Relaxed structures from a DFT study of an O vacancy in amorphous In-Ga-Zn oxide (In:Ga:Zn = 10:1:1)

They can include metastable forms and reference structures, such as a clean host or a free molecule. Learned potentials proposed many of the starting structures, and made any amorphous part.

A periodic cell (Ga6In60O104Zn6), relaxed in r2SCAN:
176
Lattice="13.2396 0 0 0 13.2396 0 0 0 13.2396" pbc="T T T"
O 9.713 10.311 0.039
O 4.952 7.857 0.406
In 6.22 9.701 0.446
Zn 9.092 12.177 0.415
O 1.042 3.455 0.529
In 8.449 3.581 0.502
In 0.828 7.978 0.485
O 9.395 1.7 0.594
In 2.137 11.443 0.641
O 7.061 11.731 0.675
O 11.385 12.592 0.689
O 6.005 1.034 0.872
O 8.042 5.832 0.944
O 3.467 2.765 1.035
In 6.036 6.066 1.036
O 2.455 6.687 1.101
O 1.569 0.365 1.176
In 11.117 5.596 1.248
O 6.457 3.766 1.399
In 9.428 8.535 1.35
O 2.264 9.435 1.442
O 3.917 12.273 1.362
O 0.223 11.078 1.528
In 3.221 4.784 1.636
O 7.46 8.689 1.747
O 12.032 1.758 1.753
In 12.934 13.069 2.11
O 9.691 4.031 2.247
In 3.774 8.142 2.33
O 5.096 10.001 2.317
In 7.062 0.011 2.363
In 0.164 3.255 2.37
O 13.148 7.942 2.434
O 9.098 12.7 2.446
In 3.063 1.311 2.453
In 9.925 1.841 2.601
O 10.623 9.75 2.556
O 4.766 5.924 2.708
O 10.238 6.932 2.679
O 12.351 4.928 2.969
Ga 6.424 3.046 3.114
Ga 4.346 11.577 3.071
In 0.986 9.764 3.164
O 7.806 1.82 3.285
O 1.901 4.759 3.273
In 8.742 5.549 3.37
Zn 6.558 9.026 3.435
O 4.81 2.307 3.544
O 1.395 2.132 3.642
In 9.453 11.028 3.616
In 0.789 6.475 3.659
In 11.512 8.285 3.809
O 2.829 10.704 3.944
O 5.865 12.437 3.935
O 3.373 13.174 3.881
O 2.205 8.012 4.013
O 7.613 7.124 4.109
O 0.186 12.825 4.114
O 4.929 8.18 4.205
O 6.983 4.403 4.304
O 10.892 1.625 4.396
O 7.833 10.056 4.509
In 5.652 6.227 4.687
O 12.817 9.819 4.666
In 4.904 0.938 5.105
In 2.004 3.662 5.08
O 12.443 6.721 5.087
In 12.878 1.313 5.198
O 9.603 4.825 5.22
In 11.65 4.76 5.2
In 2 12.287 5.225
O 10.439 11.767 5.257
In 3.441 9.194 5.387
O 10.365 8.703 5.53
O 13.15 3.388 5.596
In 9.833 0.453 5.735
In 8.355 8.103 5.841
O 4.34 5.083 5.923
In 8.022 3.634 6.038
In 6.976 11.267 6.043
O 7.872 13.095 5.968
O 3.205 2.417 6.176
O 5.121 10.292 6.29
In 11.516 10.368 6.299
O 6.212 2.25 6.423
O 6.469 7.125 6.489
O 3.785 13.089 6.471
O 0.954 0.309 6.637
O 2.398 10.698 6.65
In 2.627 6.161 6.688
O 11.603 0.682 6.937
O 9.122 2.107 6.945
Zn 11.548 7.439 6.858
O 3.619 7.933 7.083
O 7.668 9.629 7.22
In 4.716 3.502 7.251
O 11.558 5.474 7.443
O 12.633 9.004 7.481
O 9.554 7.409 7.645
In 5.599 8.703 7.67
In 7.352 0.877 7.776
In 2.561 1.044 7.833
Zn 1.194 9.865 7.841
In 4.174 11.536 7.797
O 7.812 4.663 7.901
Zn 6.493 6.061 8.081
O 6.308 12.254 8.093
Ga 12.913 13.182 8.101
O 10.536 10.696 8.338
In 10.608 1.946 8.538
In 9.653 5.499 8.531
In 13.104 4.815 8.659
O 1.855 5.563 8.741
O 0.128 11.423 8.68
O 3.57 2.583 8.847
O 12.623 2.832 8.79
In 8.973 9.137 8.786
O 5.11 4.883 8.882
O 6.965 7.79 9.08
O 8.949 0.525 9.214
O 4.885 10.065 9.249
O 3.589 12.939 9.24
O 1 0.685 9.296
O 6.542 1.978 9.407
O 2.065 9.282 9.447
In 12.117 9.667 9.524
O 11.69 0.4 9.575
O 9.849 3.586 9.586
O 12.922 7.737 9.942
In 10.196 12.151 9.998
In 3.168 4.24 10.14
In 1.721 7.363 10.146
In 6.371 11.334 10.057
In 6.562 3.922 10.221
O 8.352 10.745 10.188
In 4.636 1.201 10.251
Ga 13.18 1.917 10.376
O 10.327 8.794 10.431
O 10.008 6.043 10.55
O 12.452 5.12 10.651
In 0.672 12.211 10.666
O 4.178 7.585 10.867
In 6.16 7.555 10.934
O 1.477 3.017 11.011
In 3.422 9.752 10.992
In 8.013 1.093 11.063
Ga 10.81 4.207 11.059
O 11.99 11.215 11.073
O 6.255 13.133 11.129
O 4.747 3.239 11.183
O 6.977 5.659 11.266
O 2.297 5.681 11.447
In 11.64 7.285 11.513
O 11.779 2.643 11.555
Zn 9.03 9.608 11.662
O 2.143 11.299 11.814
O 0.22 0.665 11.895
O 9.551 13.111 11.859
O 7.41 2.87 11.973
O 5.185 10.614 11.985
O 2.183 8.251 12.109
O 3.816 0.881 12.189
In 0.572 4.638 12.172
In 8.707 6.339 12.197
O 7.585 8.375 12.173
Ga 3.495 6.87 12.593
O 12.563 8.895 12.666
In 1.929 1.705 12.76
O 10.089 4.563 12.759
In 11.233 1.131 12.857
In 5.261 12.651 12.992
In 5.265 2.749 13.153
O 4.458 5.234 13.152
O 12.78 6.141 13.219
O 10.275 7.29 13.169
In 11.825 10.688 13.22

A periodic cell (Ga6In60O104Zn6), relaxed in HSE06:
176
Lattice="13.2396 0 0 0 13.2396 0 0 0 13.2396" pbc="T T T"
O 9.724 10.296 0.039
Zn 9.057 12.138 0.399
O 0.976 3.401 0.491
In 8.442 3.589 0.491
O 4.942 7.873 0.466
In 0.83 7.978 0.498
In 6.193 9.705 0.458
O 9.39 1.717 0.613
In 2.116 11.435 0.621
O 7.027 11.722 0.641
O 11.422 12.604 0.665
O 5.98 1.018 0.84
O 8.025 5.814 0.881
O 3.451 2.813 1.064
In 6.049 6.098 1.059
O 2.47 6.694 1.126
O 1.584 0.384 1.185
In 11.115 5.596 1.239
O 3.901 12.209 1.307
O 6.463 3.747 1.398
In 9.414 8.521 1.35
O 2.244 9.441 1.445
O 0.227 11.096 1.53
In 3.279 4.823 1.696
O 7.452 8.693 1.741
O 12.018 1.757 1.771
In 12.95 13.086 2.096
O 9.671 4.04 2.241
In 7.057 0.02 2.32
In 0.149 3.261 2.346
In 3.765 8.187 2.337
O 5.096 10.012 2.332
O 13.158 7.943 2.445
O 9.061 12.648 2.412
In 3.02 1.381 2.487
In 9.916 1.87 2.608
O 10.568 9.72 2.585
O 4.828 5.891 2.74
O 10.239 6.915 2.669
O 12.347 4.92 2.947
Ga 4.331 11.6 3.036
Ga 6.44 3.053 3.121
In 0.98 9.778 3.166
O 7.803 1.804 3.258
O 1.907 4.783 3.283
In 8.777 5.534 3.412
Zn 6.559 9.044 3.439
O 1.372 2.177 3.638
O 4.825 2.316 3.558
In 9.429 11.027 3.618
In 0.817 6.499 3.661
In 11.509 8.274 3.798
O 3.367 13.193 3.842
O 2.827 10.723 3.943
O 5.851 12.473 3.871
O 2.209 8.047 4.008
O 7.648 7.103 4.133
O 0.207 12.85 4.097
O 4.929 8.175 4.192
O 7.025 4.384 4.322
O 10.862 1.545 4.384
O 7.827 10.058 4.532
O 12.792 9.822 4.641
In 5.686 6.241 4.704
In 4.947 0.91 5.064
In 1.933 3.691 5.105
O 12.465 6.72 5.068
In 12.846 1.291 5.198
O 9.645 4.779 5.215
In 11.676 4.781 5.194
In 2.018 12.312 5.214
O 10.402 11.732 5.277
In 3.457 9.216 5.376
O 10.377 8.66 5.536
O 13.101 3.357 5.583
In 9.824 0.424 5.757
In 8.363 8.1 5.863
O 4.432 5.12 5.986
O 7.863 13.083 5.987
In 8.048 3.626 6.053
In 7.017 11.247 6.098
O 3.146 2.476 6.206
O 5.143 10.304 6.293
In 11.505 10.339 6.282
O 6.205 2.232 6.431
O 3.796 13.126 6.438
O 6.48 7.161 6.491
O 0.952 0.304 6.628
O 2.417 10.721 6.644
In 2.667 6.144 6.679
O 11.601 0.666 6.931
Zn 11.57 7.442 6.865
O 9.119 2.084 6.954
O 3.619 7.939 7.047
In 4.713 3.486 7.244
O 7.692 9.623 7.238
O 11.589 5.495 7.456
O 12.637 9.026 7.484
O 9.558 7.42 7.672
In 5.58 8.709 7.669
In 7.343 0.88 7.787
In 2.553 1.065 7.816
In 4.193 11.572 7.769
O 7.862 4.699 7.853
Zn 1.226 9.883 7.859
Zn 6.501 6.049 8.063
O 6.321 12.253 8.101
Ga 12.917 13.177 8.099
O 10.533 10.7 8.349
In 10.61 1.939 8.547
In 9.679 5.514 8.541
In 13.108 4.793 8.672
O 1.841 5.564 8.748
O 0.14 11.42 8.698
O 12.627 2.819 8.788
In 8.986 9.148 8.795
O 3.573 2.583 8.855
O 5.13 4.852 8.884
O 6.921 7.798 9.064
O 8.935 0.535 9.231
O 4.871 10.093 9.227
O 3.598 12.973 9.192
O 0.994 0.685 9.283
O 6.526 1.972 9.418
O 2.098 9.226 9.439
In 12.104 9.678 9.517
O 11.675 0.377 9.552
O 9.899 3.611 9.558
O 12.914 7.768 9.981
In 10.184 12.158 10.002
In 3.158 4.226 10.136
In 6.36 11.322 10.057
In 1.695 7.347 10.168
O 8.337 10.74 10.193
In 4.617 1.203 10.252
In 6.524 3.9 10.252
Ga 13.187 1.917 10.378
O 10.324 8.802 10.435
O 10.05 6.046 10.56
O 12.484 5.093 10.66
In 0.661 12.214 10.663
In 6.179 7.528 10.919
O 4.211 7.613 10.932
O 1.475 3.023 11.009
In 3.422 9.734 10.986
In 7.981 1.074 11.067
Ga 10.835 4.201 11.059
O 11.985 11.213 11.067
O 6.227 13.119 11.115
O 4.728 3.238 11.215
O 7.031 5.653 11.185
O 2.323 5.675 11.443
O 11.742 2.592 11.528
In 11.638 7.312 11.538
Zn 9.014 9.595 11.666
O 2.12 11.276 11.798
O 0.243 0.659 11.874
O 9.521 13.106 11.863
O 7.418 2.856 11.967
O 5.174 10.598 11.975
O 2.171 8.228 12.117
O 3.792 0.885 12.18
In 0.603 4.656 12.181
In 8.722 6.326 12.175
O 7.584 8.344 12.167
Ga 3.505 6.879 12.618
O 12.553 8.899 12.714
In 1.914 1.696 12.755
O 10.105 4.552 12.759
In 11.193 1.139 12.872
In 5.233 12.642 12.97
In 5.242 2.748 13.182
O 4.479 5.268 13.182
O 12.784 6.144 13.216
O 10.266 7.283 13.174
In 11.822 10.704 13.203
